Relaxed surfaces of YScRh2Te2 (I-42d)

Miller indices refer to the conventional cell with roughly a = 6.4 Å, c = 12.7 Å. A slab's termination, or an adsorbate's site, needn't be the most stable one. Unless it was free, the lattice is the bulk crystal's, which may come from another functional.

A (110) slab (12 Rh, 6 Sc, 12 Te and 6 Y atoms), relaxed in r2SCAN+rVV10:
36
Lattice="7.7988 0 0 -2.5933 7.355 0 0 0 26.683" pbc="T T F"
Te 1.24 1.924 7.574
Te 3.852 5.526 7.554
Y 3.869 0.016 7.723
Sc 6.451 3.719 7.901
Rh -1.273 6.313 7.89
Rh 3.923 2.815 7.99
Sc 2.617 3.66 9.937
Y -2.561 7.342 9.908
Te 5.221 1.8 9.982
Rh -0.004 2.819 9.953
Te 0.071 5.494 9.988
Rh 2.545 6.434 10.03
Te 1.321 1.818 12.212
Rh 3.882 2.696 12.151
Y -1.292 3.673 12.232
Te 3.917 5.517 12.199
Sc 1.317 7.352 12.222
Rh -1.238 6.473 12.271
Rh 2.662 6.473 14.413
Te 5.221 1.818 14.471
Rh -0.017 2.696 14.532
Y 2.607 3.673 14.451
Te 0.017 5.517 14.484
Sc -2.582 7.352 14.461
Te 1.321 1.8 16.701
Rh 3.896 2.819 16.73
Sc -1.282 3.66 16.747
Te 3.971 5.494 16.695
Rh -1.354 6.434 16.653
Y 1.339 7.342 16.775
Rh 0.023 2.815 18.693
Sc 2.551 3.719 18.782
Rh 2.627 6.313 18.793
Y 7.768 0.016 18.96
Te 5.139 1.924 19.109
Te -0.047 5.526 19.129

A (102) slab (20 Rh, 10 Sc, 20 Te and 10 Y atoms), relaxed in r2SCAN+rVV10:
60
Lattice="6.3716 0 0 0 18.0133 0 0 0 24.4262" pbc="T T F"
Te 3.105 4.529 7.538
Te 3.098 9.003 7.555
Te 3.142 13.475 7.59
Te 3.14 17.996 7.581
Y 6.354 0.012 7.728
Y 6.342 13.477 7.726
Rh 4.884 2.371 7.89
Sc 6.33 4.525 7.892
Rh 4.89 6.763 7.902
Sc 6.298 8.991 7.895
Rh 4.764 11.16 7.989
Rh 4.746 15.743 7.978
Y 3.222 2.26 9.907
Y 3.216 6.751 9.913
Rh 1.553 9.05 9.934
Sc 3.209 11.246 9.934
Sc 3.217 15.754 9.934
Te 0.059 2.237 9.995
Rh 1.473 4.502 10.027
Te 0.048 6.751 9.997
Te 0.051 11.264 9.971
Rh 1.63 13.503 9.951
Te 0.061 15.756 9.966
Rh 1.548 17.966 10.023
Rh 4.883 2.248 12.213
Te 3.21 4.5 12.231
Sc 6.37 4.502 12.233
Te 3.197 9.003 12.228
Y 6.368 9.006 12.226
Rh 4.715 11.254 12.213
Te 3.197 13.505 12.198
Y 6.368 13.502 12.2
Rh 4.806 15.815 12.153
Te 3.21 18.008 12.195
Sc 6.37 18.007 12.193
Rh 4.806 6.694 12.273
Te 0.059 2.258 14.431
Rh 1.548 4.543 14.403
Te 0.048 15.757 14.429
Rh 1.473 18.007 14.399
Y 3.222 2.235 14.519
Te 0.061 6.752 14.461
Sc 3.217 6.755 14.492
Rh 1.63 9.006 14.475
Te 0.051 11.244 14.455
Sc 3.209 11.262 14.492
Rh 1.553 13.458 14.492
Y 3.216 15.758 14.513
Rh 4.746 6.766 16.448
Rh 4.764 11.348 16.437
Rh 4.884 2.124 16.536
Sc 6.298 13.518 16.531
Rh 4.89 15.745 16.524
Sc 6.33 17.983 16.534
Y 6.354 4.484 16.698
Y 6.342 9.031 16.7
Te 3.14 4.513 16.846
Te 3.142 9.034 16.836
Te 3.098 13.505 16.872
Te 3.105 17.98 16.888

A (001) slab (8 Rh, 4 Sc, 8 Te and 4 Y atoms), relaxed in r2SCAN+rVV10:
24
Lattice="6.3716 0 0 0 6.3716 0 0 0 28.0315" pbc="T T F"
Rh 1.731 1.483 8.106
Y 0.034 3.166 9.243
Te 3.287 3.303 9.153
Te 6.283 6.29 9.154
Sc 3.131 0.064 9.379
Rh 4.817 1.516 10.88
Rh 1.56 4.87 10.883
Sc 0.001 0.006 12.405
Te 0.001 3.188 12.438
Y 3.183 3.187 12.389
Te 3.188 0.003 12.451
Rh 1.519 1.596 14.019
Rh 4.853 4.781 14.013
Y 3.189 0.001 15.642
Te 6.371 0.003 15.593
Te 3.183 3.189 15.58
Sc 6.37 3.191 15.627
Rh 4.812 1.684 17.148
Rh 1.555 4.701 17.151
Sc 3.241 3.25 18.652
Y 6.337 6.352 18.788
Te 3.084 0.117 18.878
Te 0.088 3.104 18.877
Rh 4.641 4.669 19.925

A (100) slab (16 Rh, 8 Sc, 16 Te and 8 Y atoms), relaxed in r2SCAN+rVV10 with the first 20 atoms held:
48
Lattice="6.3716 0 0 0 12.7315 0 0 0 28.1277" pbc="T T F"
Y 0 0 12.429
Te 0 3.191 12.429
Y 3.186 3.183 12.429
Sc 0 6.366 12.429
Te 3.186 6.374 12.429
Te 0 9.54 12.429
Sc 3.186 9.549 12.429
Te 3.186 12.723 12.429
Rh 1.593 7.957 13.937
Rh 4.863 4.774 14.022
Rh 4.694 11.14 14.022
Rh 1.593 1.591 14.106
Te 0 0.009 15.614
Sc 3.186 0 15.614
Sc 0 3.183 15.614
Te 3.186 3.174 15.614
Te 0 6.357 15.614
Y 3.186 6.366 15.614
Y 0 9.549 15.614
Te 3.186 9.557 15.614
Rh 4.849 4.636 8.109
Rh 4.709 11.278 8.109
Te 0.136 0.136 9.155
Te 3.05 3.047 9.155
Te 0.049 6.422 9.189
Te 3.137 9.492 9.189
Y 3.186 6.339 9.255
Y 6.371 9.575 9.255
Sc 6.3 3.235 9.356
Sc 3.257 12.679 9.356
Rh 4.779 1.591 10.825
Rh 1.508 4.81 10.889
Rh 4.779 7.957 10.932
Rh 1.678 11.104 10.889
Rh 4.779 1.591 17.088
Rh 1.519 4.765 17.16
Rh 4.779 7.957 17.237
Rh 1.666 11.15 17.16
Sc 0.086 6.435 18.668
Sc 3.099 9.48 18.668
Y 6.365 0.013 18.802
Y 3.192 3.17 18.802
Te 6.308 3.284 18.863
Te 3.31 6.283 18.886
Te 6.248 9.631 18.886
Te 3.249 12.63 18.863
Rh 1.593 7.957 19.865
Rh 1.593 1.591 20.024

A (103) slab (24 Rh, 12 Sc, 24 Te and 12 Y atoms), relaxed in r2SCAN+rVV10:
72
Lattice="6.3716 0 0 0 22.9666 0 0 0 25.8962" pbc="T T F"
Rh 1.656 7.944 7.875
Te 6.192 9.877 7.876
Te 3.073 21.21 8.016
Sc 3.068 9.728 8.287
Sc 6.254 21.176 8.426
Rh 4.815 0.255 8.829
Rh 1.539 11.888 8.801
Te 6.297 14.183 8.847
Te 3.176 2.589 8.889
Y 0.019 2.593 9.01
Y 3.137 14.116 8.98
Rh 4.779 4.688 9.691
Te 3.26 6.953 9.719
Rh 1.548 16.287 9.666
Y 0.042 7.096 9.797
Te 6.366 18.524 9.8
Y 3.215 18.58 9.792
Rh 4.788 9.347 10.275
Rh 1.561 20.821 10.324
Sc 0.01 11.481 10.692
Te 3.229 11.504 10.746
Te 0.056 0.023 10.845
Sc 3.209 22.959 10.773
Rh 1.654 2.162 11.225
Rh 4.806 13.711 11.183
Sc 3.267 4.369 11.637
Sc 0.021 15.868 11.62
Te 3.227 15.916 11.628
Te 0.103 4.405 11.651
Rh 1.65 6.535 12.069
Rh 4.76 18.037 12.093
Y 3.208 8.784 12.423
Te 0.039 8.819 12.471
Te 3.198 20.307 12.53
Y 6.363 20.279 12.525
Rh 1.541 11.036 12.929
Rh 4.726 22.508 12.967
Te 3.225 1.758 13.425
Te 0.012 13.237 13.366
Y 3.177 13.264 13.371
Y 0.022 1.793 13.473
Rh 4.836 4.042 13.828
Rh 1.574 15.506 13.803
Te 3.288 6.171 14.246
Sc 0.082 6.208 14.259
Te 0.041 17.628 14.268
Sc 3.207 17.675 14.276
Rh 4.84 8.415 14.671
Rh 1.62 19.833 14.713
Sc 0.024 10.584 15.124
Te 3.242 10.554 15.052
Te 0.043 22.039 15.151
Sc 3.196 22.063 15.204
Rh 1.602 1.23 15.622
Rh 4.747 12.722 15.572
Y 3.228 3.481 16.099
Y 0.029 14.964 16.104
Te 3.18 15.019 16.096
Te 0.074 3.624 16.177
Rh 1.593 5.889 16.205
Rh 4.734 17.256 16.231
Y 3.204 7.984 16.886
Y 6.322 19.428 16.917
Te 6.362 7.988 17.007
Te 3.111 19.36 17.049
Rh 1.629 10.322 17.067
Rh 4.725 21.656 17.095
Sc 3.068 12.368 17.47
Sc 6.254 0.849 17.609
Te 6.259 12.334 17.88
Te 3.007 0.699 18.02
Rh 4.842 2.633 18.021

A (100) slab (16 Rh, 8 Sc, 16 Te and 8 Y atoms), relaxed in r2SCAN+rVV10:
48
Lattice="6.3716 0 0 0 12.7315 0 0 0 28.0431" pbc="T T F"
Rh 1.742 11.116 8.066
Rh 4.73 7.832 8.155
Te 6.367 9.549 9.128
Y 0.055 0.03 9.233
Te 3.296 0.096 9.201
Te 0.041 3.228 9.209
Te 2.997 6.232 9.173
Y 3.219 3.171 9.251
Sc 6.223 6.432 9.372
Sc 3.17 9.542 9.353
Rh 1.524 7.948 10.805
Rh 1.647 1.612 10.941
Rh 4.806 4.72 10.904
Rh 4.744 11.185 10.863
Te 0.025 0.027 12.424
Sc 3.21 0.011 12.406
Sc 0.005 3.182 12.425
Y 3.158 6.37 12.411
Te 3.187 9.567 12.427
Y 6.363 9.56 12.388
Te 3.184 3.177 12.461
Te 6.341 6.348 12.468
Rh 4.797 1.599 13.937
Rh 1.507 4.778 14.03
Rh 1.679 11.143 14.013
Rh 4.76 7.965 14.106
Y 0.028 0.005 15.633
Te 6.37 3.201 15.616
Te 3.16 6.392 15.619
Sc 6.348 6.377 15.637
Te 0.001 9.543 15.582
Sc 3.181 9.548 15.618
Te 3.216 12.714 15.575
Y 3.194 3.194 15.656
Rh 1.539 7.978 17.102
Rh 4.752 11.085 17.139
Rh 1.662 1.582 17.239
Rh 4.813 4.819 17.18
Sc 3.334 0.066 18.671
Sc 0.016 3.176 18.69
Y 3.131 6.396 18.811
Te 6.261 6.462 18.842
Y 6.338 9.537 18.792
Te 3.145 9.594 18.834
Te 3.191 3.184 18.915
Te 0.189 12.598 18.87
Rh 4.827 1.467 19.888
Rh 1.444 4.75 19.977

A (100) slab (16 Rh, 8 Sc, 16 Te and 8 Y atoms), relaxed in r2SCAN+rVV10:
48
Lattice="6.3716 0 0 0 12.7315 0 0 0 28.2123" pbc="T T F"
Rh 4.812 1.708 8.077
Rh 1.653 10.882 8.175
Te 3.182 0 9.183
Te 6.198 9.35 9.231
Te 0.109 3.328 9.26
Y 3.222 3.262 9.309
Te 3.231 6.425 9.277
Y 6.365 12.713 9.322
Sc 3.08 9.563 9.446
Sc 0.028 6.347 9.505
Rh 1.51 7.891 10.934
Rh 4.635 11.169 10.949
Rh 1.63 1.609 10.983
Rh 4.933 4.8 10.992
Sc 3.177 0.015 12.435
Te 0.003 0.021 12.474
Sc 0.039 3.186 12.485
Te 3.205 3.187 12.503
Y 3.19 6.365 12.526
Te 3.158 9.551 12.545
Y 6.328 9.562 12.488
Te 6.37 6.363 12.621
Rh 4.795 1.603 13.997
Rh 1.544 4.777 14.126
Rh 1.642 11.142 14.086
Rh 4.763 7.968 14.215
Te 3.188 12.728 15.591
Y 6.367 -0.001 15.686
Te 0.028 3.185 15.667
Y 3.229 3.196 15.724
Te 3.183 6.387 15.738
Sc 3.147 9.552 15.727
Te 6.353 9.553 15.709
Sc 0.008 6.38 15.778
Rh 1.555 7.974 17.229
Rh 4.625 11.165 17.22
Rh 1.676 1.525 17.278
Rh 4.923 4.803 17.263
Sc 3.158 12.713 18.707
Sc 0.106 3.198 18.767
Te 6.326 0.06 18.935
Y 3.192 6.348 18.89
Y 6.335 9.628 18.903
Te 3.359 2.984 18.981
Te 0.004 6.365 19.029
Te 3.077 9.694 18.953
Rh 1.533 4.516 20.037
Rh 4.745 8.074 20.136

A (110) slab (20 Rh, 10 Sc, 20 Te and 10 Y atoms), relaxed in r2SCAN+rVV10 with the first 24 atoms held:
60
Lattice="7.7988 0 0 -2.5933 7.355 0 0 0 35.6938" pbc="T T F"
Rh 2.64 6.484 14.408
Sc 0 0 14.468
Te 5.208 1.834 14.468
Rh -0.032 2.709 14.528
Y 2.603 3.678 14.468
Te -0.002 5.521 14.468
Y 3.899 0 16.721
Te 1.294 1.844 16.721
Sc -1.297 3.678 16.721
Te 3.911 5.511 16.721
Rh -1.329 6.387 16.661
Rh 3.936 2.807 16.78
Rh 0.037 2.807 18.913
Y 0 0 18.973
Te 5.194 1.844 18.973
Sc 2.603 3.678 18.973
Te 0.012 5.511 18.973
Rh 2.571 6.387 19.033
Sc 3.899 0 21.226
Te 1.308 1.834 21.226
Rh 3.867 2.709 21.166
Y -1.297 3.678 21.226
Te 3.897 5.521 21.226
Rh -1.26 6.484 21.286
Te 1.216 1.939 7.573
Te 3.83 5.541 7.552
Y 3.847 0.03 7.72
Sc 6.428 3.733 7.9
Rh -1.294 6.325 7.886
Rh 3.899 2.829 7.988
Y 0.01 0.001 9.906
Sc 2.597 3.674 9.937
Te 5.197 1.813 9.981
Rh -0.023 2.832 9.952
Te 0.049 5.509 9.984
Rh 2.524 6.446 10.03
Sc 3.889 0.01 12.219
Te 1.302 1.832 12.213
Rh 3.864 2.708 12.163
Y 6.486 3.686 12.226
Te 3.894 5.529 12.197
Rh -1.261 6.486 12.274
Rh 2.638 6.486 23.42
Sc 7.788 0.01 23.475
Te 5.201 1.832 23.481
Rh -0.035 2.708 23.531
Y 2.586 3.686 23.468
Te -0.005 5.529 23.497
Te 1.298 1.813 25.713
Rh 3.876 2.832 25.742
Te 3.949 5.509 25.71
Rh -1.375 6.446 25.664
Y 3.91 0.001 25.788
Sc 6.496 3.674 25.757
Rh 0 2.829 27.706
Sc 2.529 3.733 27.794
Rh 2.605 6.325 27.808
Y 7.747 0.03 27.974
Te 5.116 1.939 28.121
Te -0.069 5.541 28.142

A (102) slab (32 Rh, 16 Sc, 32 Te and 16 Y atoms), relaxed in r2SCAN+rVV10 with the first 26 atoms held:
96
Lattice="6.3716 0 0 0 18.0133 0 0 0 31.1812" pbc="T T F"
Rh 4.779 6.691 12.273
Rh 1.593 4.557 14.405
Te 0 2.239 14.459
Y 3.186 2.245 14.465
Te 0 6.743 14.459
Sc 3.186 6.749 14.465
Rh 1.677 9 14.465
Te 0 11.258 14.471
Sc 3.186 11.252 14.465
Rh 1.593 13.444 14.525
Te 0 15.762 14.471
Y 3.186 15.755 14.465
Rh 1.508 18.007 14.465
Y 0 4.495 16.716
Te 3.186 4.501 16.722
Rh 4.694 6.747 16.716
Y 0 8.998 16.716
Te 3.186 8.992 16.71
Rh 4.779 11.31 16.657
Sc 0 13.502 16.716
Te 3.186 13.496 16.71
Rh 4.863 15.753 16.716
Sc 0 18.005 16.716
Te 3.186 18.011 16.722
Rh 4.779 2.184 16.776
Rh 1.593 0.05 18.908
Te 3.072 4.526 7.534
Te 3.065 9.006 7.554
Te 3.107 13.475 7.597
Te 3.104 17.991 7.582
Y 6.318 0.007 7.73
Y 6.307 13.478 7.73
Rh 4.854 2.369 7.887
Sc 6.296 4.523 7.889
Rh 4.861 6.764 7.898
Sc 6.263 8.994 7.895
Rh 4.731 11.162 7.994
Rh 4.713 15.741 7.983
Y 3.193 2.256 9.903
Y 3.186 6.75 9.905
Rh 1.523 9.051 9.94
Sc 3.178 11.248 9.937
Sc 3.186 15.754 9.94
Te 0.03 2.232 9.992
Rh 1.442 4.5 10.03
Te 0.018 6.752 9.993
Te 0.02 11.268 9.977
Rh 1.598 13.503 9.964
Te 0.03 15.754 9.97
Rh 1.515 17.964 10.035
Rh 4.858 2.24 12.209
Te 3.189 4.502 12.21
Sc 6.355 4.493 12.229
Te 3.181 9.003 12.21
Y 6.354 9.009 12.23
Rh 4.689 11.258 12.228
Te 3.173 13.502 12.193
Y 6.354 13.51 12.221
Rh 4.78 15.818 12.159
Te 3.179 18.006 12.191
Sc 6.356 18.001 12.212
Te 0.003 2.239 18.971
Sc 3.169 2.248 18.953
Rh 1.672 4.5 18.972
Te 6.364 6.748 18.99
Sc 3.17 6.753 18.969
Rh 1.594 8.936 19.023
Y 3.169 11.243 18.96
Te 6.359 11.252 18.988
Rh 1.503 13.496 18.954
Y 3.168 15.745 18.951
Te 6.367 15.751 18.972
Rh 4.701 6.79 21.146
Rh 4.628 2.241 21.151
Te 3.216 4.508 21.189
Sc 0.001 9 21.242
Te 3.215 8.999 21.211
Rh 4.784 11.251 21.218
Te 3.206 13.486 21.204
Sc 6.364 13.506 21.244
Rh 4.709 15.703 21.242
Te 3.204 18.002 21.188
Y 0.007 4.485 21.278
Y 0 18.004 21.276
Rh 1.527 9.013 23.198
Rh 1.545 13.592 23.187
Sc 3.11 2.218 23.292
Rh 1.668 4.372 23.294
Sc 3.078 15.76 23.286
Rh 1.675 17.989 23.284
Y 3.133 6.733 23.451
Y 3.121 11.275 23.451
Te 6.258 2.214 23.647
Te 6.29 6.763 23.599
Te 6.293 11.279 23.584
Te 6.251 15.747 23.627
